Relaxed crystal structures

Ba4CoFeN4 (P4/mmm), relaxed in r2SCAN:
{"group": "P4/mmm", "cell": {"a": 5.374, "c": 9.755}, "sites": [["Ba", "4i", 0, 0.5, 0.2537], ["Co", "1a", 0, 0, 0], ["Fe", "1d", 0.5, 0.5, 0.5], ["N", "2g", 0, 0, 0.1796], ["N", "2h", 0.5, 0.5, 0.3222]]}

Ba4CoFeN4 (P4/mmm), relaxed in r2SCAN:
{"group": "P4/mmm", "cell": {"a": 4.1, "c": 13.011}, "sites": [["Co", "1a", 0, 0, 0], ["Fe", "1d", 0.5, 0.5, 0.5], ["N", "2g", 0, 0, 0.1361], ["N", "2h", 0.5, 0.5, 0.3656], ["Ba", "2g", 0, 0, 0.3509], ["Ba", "2h", 0.5, 0.5, 0.1469]]}

Ba4CoFeN4 (Cm), relaxed in r2SCAN:
{"group": "Cm", "cell": {"a": 11.883, "b": 5.691, "c": 7.714, "beta": 127.23}, "sites": [["Fe", "2a", 0.118, 0, 0.146], ["Co", "2a", 0.8674, 0, 0.8884], ["N", "2a", 0.9793, 0, 0.1875], ["N", "2a", 0.0221, 0, 0.8503], ["N", "2a", 0.3024, 0, 0.3991], ["N", "2a", 0.6889, 0, 0.6303], ["Ba", "2a", 0.4317, 0, 0.2176], ["Ba", "2a", 0.5605, 0, 0.8165], ["Ba", "2a", 0.8115, 0, 0.4335], ["Ba", "2a", 0.1821, 0, 0.6137]]}

Ba4CoFeN4 (Pnma), relaxed in r2SCAN:
{"group": "Pnma", "cell": {"a": 15.253, "b": 5.665, "c": 9.986}, "sites": [["Fe", "4c", 0.7659, 0.25, 0.8155], ["Co", "4c", 0.9242, 0.25, 0.0756], ["N", "4c", 0.8364, 0.25, 0.953], ["N", "4c", 0.0094, 0.25, 0.1915], ["N", "4c", 0.8126, 0.25, 0.656], ["N", "4c", 0.6547, 0.25, 0.8446], ["Ba", "4c", 0.1492, 0.25, -0.0127], ["Ba", "4c", 0.9759, 0.25, 0.7677], ["Ba", "4c", 0.1734, 0.25, 0.3831], ["Ba", "4c", 0.3787, 0.25, 0.1309]]}

Ba4CoFeN4 (P21/m), relaxed in r2SCAN:
{"group": "P2_1/m", "cell": {"a": 7.954, "b": 5.589, "c": 30.891, "beta": 103.58}, "sites": [["Fe", "2e", 1.003, 0.25, 0.2713], ["Fe", "2e", 0.4322, 0.75, 0.1944], ["Fe", "2e", 0.2834, 0.25, 0.0389], ["N", "2e", 0.1664, 0.25, 0.3191], ["N", "2e", 0.7904, 0.25, 0.275], ["N", "2e", 0.0508, 0.25, 0.2198], ["Ba", "2e", 0.2624, 0.75, 0.3443], ["Ba", "2e", 0.7391, 0.75, 0.2844], ["Ba", "2e", 0.0359, 0.75, 0.204], ["N", "2e", 0.2666, 0.75, 0.1473], ["N", "2e", 0.6416, 0.75, 0.1889], ["N", "2e", 0.3889, 0.75, 0.2466], ["Ba", "2e", 0.1944, 0.25, 0.1371], ["Ba", "2e", 0.694, 0.25, 0.1807], ["Ba", "2e", 0.4023, 0.25, 0.2666], ["N", "2e", 0.4472, 0.25, 0.0865], ["N", "2e", 0.0712, 0.25, 0.0426], ["N", "2e", 0.3316, 0.25, 0.9874], ["Ba", "2e", 0.5195, 0.75, 0.0965], ["Ba", "2e", 0.0227, 0.75, 0.0523], ["Ba", "2e", 0.3153, 0.75, 0.9684], ["N", "2e", 0.8942, 0.75, 0.3755], ["N", "2e", 0.5319, 0.75, 0.4248], ["N", "2e", 0.1941, 0.75, 0.4833], ["Co", "2e", 0.046, 0.75, 0.4285], ["Co", "2e", 0.3615, 0.75, 0.4524], ["Co", "2e", 0.7091, 0.75, 0.399], ["Ba", "2e", 0.9229, 0.25, 0.368], ["Ba", "2e", 0.556, 0.25, 0.4371], ["Ba", "2e", 0.1653, 0.25, 0.4947]]}

Ba4CoFeN4 (P63/m), relaxed in r2SCAN:
{"group": "P6_3/m", "cell": {"a": 17.165, "c": 5.449}, "sites": [["Fe", "6h", 0.3184, 0.1431, 0.25], ["N", "6h", 0.4071, 0.1254, 0.25], ["N", "6h", 0.3354, 0.2516, 0.25], ["N", "6h", 0.2112, 0.0519, 0.25], ["Ba", "6h", 0.4434, 0.0909, 0.75], ["Ba", "6h", 0.3533, 0.293, 0.75], ["Ba", "6h", 0.1733, 0.0285, 0.75], ["N", "6h", 0.8064, 0.4323, 0.75], ["Ba", "6h", 0.8018, 0.4786, 0.25], ["Co", "6h", 0.6929, 0.4183, 0.75]]}

BaCoN (P63/mmc), relaxed in r2SCAN:
{"group": "P6_3/mmc", "cell": {"a": 8.852, "c": 5.649}, "sites": [["Ba", "6h", 0.1744, 0.3488, 0.25], ["Co", "6h", 0.5816, 0.1632, 0.25], ["N", "6h", 0.8074, 0.6148, 0.25]]}

Ba4CoFeN4 (P21/m), relaxed in r2SCAN:
{"group": "P2_1/m", "cell": {"a": 8.083, "b": 5.569, "c": 30.114, "beta": 89.24}, "sites": [["Fe", "2e", 0.7434, 0.25, 0.2703], ["Fe", "2e", 0.2464, 0.75, 0.1948], ["Fe", "2e", 0.248, 0.25, 0.0386], ["N", "2e", 0.8568, 0.25, 0.318], ["N", "2e", 0.5291, 0.25, 0.2727], ["N", "2e", 0.8426, 0.25, 0.219], ["Ba", "2e", 0.9649, 0.75, 0.3399], ["Ba", "2e", 0.4724, 0.75, 0.2838], ["Ba", "2e", 0.8435, 0.75, 0.203], ["N", "2e", 0.1272, 0.75, 0.148], ["N", "2e", 0.4576, 0.75, 0.1889], ["N", "2e", 0.155, 0.75, 0.247], ["Ba", "2e", 0.0654, 0.25, 0.136], ["Ba", "2e", 0.5237, 0.25, 0.1805], ["Ba", "2e", 0.1414, 0.25, 0.2631], ["N", "2e", 0.3639, 0.25, 0.0862], ["N", "2e", 0.0352, 0.25, 0.0422], ["N", "2e", 0.3449, 0.25, 0.9874], ["Ba", "2e", 0.4248, 0.75, 0.0968], ["Ba", "2e", 0.9707, 0.75, 0.0514], ["Ba", "2e", 0.3489, 0.75, 0.9684], ["N", "2e", 0.523, 0.75, 0.3756], ["N", "2e", 0.8962, 0.75, 0.4326], ["N", "2e", 0.2938, 0.75, 0.4796], ["Co", "2e", 0.3898, 0.75, 0.4237], ["Co", "2e", 0.1006, 0.75, 0.4513], ["Co", "2e", 0.6969, 0.75, 0.4106], ["Ba", "2e", 0.5388, 0.25, 0.3635], ["Ba", "2e", 0.8988, 0.25, 0.4435], ["Ba", "2e", 0.3526, 0.25, 0.4889]]}

Ba4CoFeN4 (P21/m), relaxed in r2SCAN:
{"group": "P2_1/m", "cell": {"a": 7.973, "b": 5.56, "c": 30.397, "beta": 88.72}, "sites": [["Fe", "2e", 0.4912, 0.25, 0.1529], ["Fe", "2e", 0.9987, 0.75, 0.0768], ["Fe", "2e", 0.2449, 0.25, 0.4599], ["N", "2e", 0.6048, 0.25, 0.2003], ["N", "2e", 0.2752, 0.25, 0.1561], ["N", "2e", 0.5914, 0.25, 0.1022], ["Ba", "2e", 0.681, 0.75, 0.2282], ["Ba", "2e", 0.2145, 0.75, 0.1658], ["Ba", "2e", 0.5932, 0.75, 0.0869], ["N", "2e", 0.8794, 0.75, 0.0304], ["N", "2e", 0.2131, 0.75, 0.0713], ["N", "2e", 0.9041, 0.75, 0.1284], ["Ba", "2e", 0.8183, 0.25, 0.0205], ["Ba", "2e", 0.2741, 0.25, 0.063], ["Ba", "2e", 0.8941, 0.25, 0.1487], ["N", "2e", 0.1255, 0.25, 0.4124], ["N", "2e", 0.4599, 0.25, 0.4562], ["N", "2e", 0.1491, 0.25, 0.5112], ["Ba", "2e", 0.0822, 0.75, 0.3943], ["Ba", "2e", 0.5414, 0.75, 0.4493], ["Ba", "2e", 0.1536, 0.75, 0.5296], ["N", "2e", 0.273, 0.75, 0.2564], ["N", "2e", 0.8705, 0.75, 0.31], ["N", "2e", 0.4652, 0.75, 0.3619], ["Co", "2e", 0.3774, 0.75, 0.3078], ["Co", "2e", 0.671, 0.75, 0.3365], ["Co", "2e", 0.0697, 0.75, 0.2827], ["Ba", "2e", 0.3104, 0.25, 0.2472], ["Ba", "2e", 0.9001, 0.25, 0.3219], ["Ba", "2e", 0.4319, 0.25, 0.3662]]}

Ba4CoFeN4 (P-1), relaxed in r2SCAN:
{"group": "P-1", "cell": {"a": 5.416, "b": 8.59, "c": 10.676, "alpha": 66.44, "beta": 75.46, "gamma": 89.95}, "sites": [["Ba", "2i", 0.0661, 0.3613, 0.9208], ["Ba", "2i", 0.1944, 0.0943, 0.6219], ["Ba", "2i", 0.3371, 0.6244, 0.3353], ["Ba", "2i", 0.4072, 0.183, 0.2109], ["Co", "1a", 0, 0, 0], ["Co", "1d", 0.5, 0, 0], ["Fe", "2i", 0.186, 0.7011, 0.6207], ["N", "2i", 0.1039, 0.7281, 0.7755], ["N", "2i", 0.1881, 0.4988, 0.6271], ["N", "2i", 0.2683, 0.8738, 0.4596], ["N", "2i", 0.3134, 0.0807, 0.8725]]}

Ba4CoFeN4 (P21/m), relaxed in r2SCAN:
{"group": "P2_1/m", "cell": {"a": 8.043, "b": 5.555, "c": 31.295, "beta": 104.44}, "sites": [["Co", "2e", 1.0217, 0.25, 0.2712], ["Co", "2e", 0.4414, 0.75, 0.1944], ["Co", "2e", 0.2862, 0.25, 0.0392], ["N", "2e", 0.1939, 0.25, 0.3203], ["N", "2e", 0.8047, 0.25, 0.2753], ["N", "2e", 0.065, 0.25, 0.2181], ["Ba", "2e", 0.2727, 0.75, 0.3406], ["Ba", "2e", 0.7461, 0.75, 0.2809], ["Ba", "2e", 0.0593, 0.75, 0.2034], ["N", "2e", 0.2677, 0.75, 0.146], ["N", "2e", 0.6554, 0.75, 0.1878], ["N", "2e", 0.4012, 0.75, 0.2482], ["Ba", "2e", 0.2078, 0.25, 0.1345], ["Ba", "2e", 0.714, 0.25, 0.1839], ["Ba", "2e", 0.4083, 0.25, 0.266], ["N", "2e", 0.4601, 0.25, 0.0875], ["N", "2e", 0.0699, 0.25, 0.0438], ["N", "2e", 0.3295, 0.25, 0.9861], ["Ba", "2e", 0.5184, 0.75, 0.0993], ["Ba", "2e", 0.0165, 0.75, 0.0488], ["Ba", "2e", 0.3274, 0.75, 0.9689], ["N", "2e", 0.9044, 0.75, 0.3738], ["N", "2e", 0.5395, 0.75, 0.4229], ["N", "2e", 0.2053, 0.75, 0.4837], ["Fe", "2e", 0.0536, 0.75, 0.4281], ["Fe", "2e", 0.3767, 0.75, 0.4544], ["Fe", "2e", 0.7148, 0.75, 0.3954], ["Ba", "2e", 0.9433, 0.25, 0.3637], ["Ba", "2e", 0.5635, 0.25, 0.432], ["Ba", "2e", 0.1685, 0.25, 0.4961]]}

Ba4CoFeN4 (P21/m), relaxed in HSE06:
{"group": "P2_1/m", "cell": {"a": 8.073, "b": 5.518, "c": 31.333, "beta": 103.89}, "sites": [["Fe", "2e", 0.0118, 0.25, 0.2716], ["Fe", "2e", 0.4406, 0.75, 0.1947], ["Fe", "2e", 0.2847, 0.25, 0.0386], ["N", "2e", 0.1731, 0.25, 0.3189], ["N", "2e", 0.8022, 0.25, 0.2748], ["N", "2e", 0.0584, 0.25, 0.2208], ["Ba", "2e", 0.265, 0.75, 0.346], ["Ba", "2e", 0.744, 0.75, 0.2836], ["Ba", "2e", 0.0502, 0.75, 0.2034], ["N", "2e", 0.276, 0.75, 0.1484], ["N", "2e", 0.6461, 0.75, 0.189], ["N", "2e", 0.3993, 0.75, 0.2461], ["Ba", "2e", 0.2026, 0.25, 0.1353], ["Ba", "2e", 0.7082, 0.25, 0.1828], ["Ba", "2e", 0.4033, 0.25, 0.2667], ["N", "2e", 0.447, 0.25, 0.0855], ["N", "2e", 0.0761, 0.25, 0.0424], ["N", "2e", 0.3299, 0.25, 0.9878], ["Ba", "2e", 0.521, 0.75, 0.0984], ["Ba", "2e", 0.0177, 0.75, 0.0504], ["Ba", "2e", 0.321, 0.75, 0.9681], ["N", "2e", 0.8954, 0.75, 0.3754], ["N", "2e", 0.5298, 0.75, 0.423], ["N", "2e", 0.1965, 0.75, 0.4829], ["Co", "2e", 0.0439, 0.75, 0.4288], ["Co", "2e", 0.3665, 0.75, 0.4533], ["Co", "2e", 0.7064, 0.75, 0.3968], ["Ba", "2e", 0.9283, 0.25, 0.3661], ["Ba", "2e", 0.5663, 0.25, 0.4374], ["Ba", "2e", 0.1679, 0.25, 0.496]]}

Ba4CoFeN4 (Cm), relaxed in HSE06:
{"group": "Cm", "cell": {"a": 12.106, "b": 5.651, "c": 7.861, "beta": 127.55}, "sites": [["Fe", "2a", 0.118, 0, 0.146], ["Co", "2a", 0.8627, 0, 0.8857], ["N", "2a", 0.9749, 0, 0.1861], ["N", "2a", 0.0168, 0, 0.8461], ["N", "2a", 0.3042, 0, 0.4018], ["N", "2a", 0.6845, 0, 0.6331], ["Ba", "2a", 0.4257, 0, 0.2185], ["Ba", "2a", 0.5552, 0, 0.8089], ["Ba", "2a", 0.8097, 0, 0.4414], ["Ba", "2a", 0.1742, 0, 0.5966]]}

Ba4CoFeN4 (Pnma), relaxed in r2SCAN:
{"group": "Pnma", "cell": {"a": 15.365, "b": 5.592, "c": 20.532}, "sites": [["Ba", "4c", 0.0441, 0.25, 0.2223], ["Ba", "4c", 0.0821, 0.25, 0.0272], ["Ba", "4c", 0.1074, 0.25, 0.7215], ["Ba", "4c", 0.1188, 0.25, 0.4534], ["Ba", "4c", 0.316, 0.25, 0.6219], ["Ba", "4c", 0.3416, 0.25, 0.8033], ["Ba", "4c", 0.3391, 0.25, 0.3737], ["Ba", "4c", 0.3673, 0.25, 0.0841], ["Co", "4c", 0.2511, 0.25, 0.9325], ["Co", "4c", 0.4808, 0.25, 0.9218], ["Fe", "4c", 0.0265, 0.25, 0.8762], ["Fe", "4c", 0.2572, 0.25, 0.2267], ["N", "4c", 0.0931, 0.25, 0.5858], ["N", "4c", 0.1443, 0.25, 0.9005], ["N", "4c", 0.1941, 0.25, 0.2953], ["N", "4c", 0.2086, 0.25, 0.1517], ["N", "4c", 0.3659, 0.25, 0.9377], ["N", "4c", 0.3677, 0.25, 0.2356], ["N", "4c", 0.4527, 0.25, 0.5548], ["N", "4c", 0.4659, 0.25, 0.702]]}
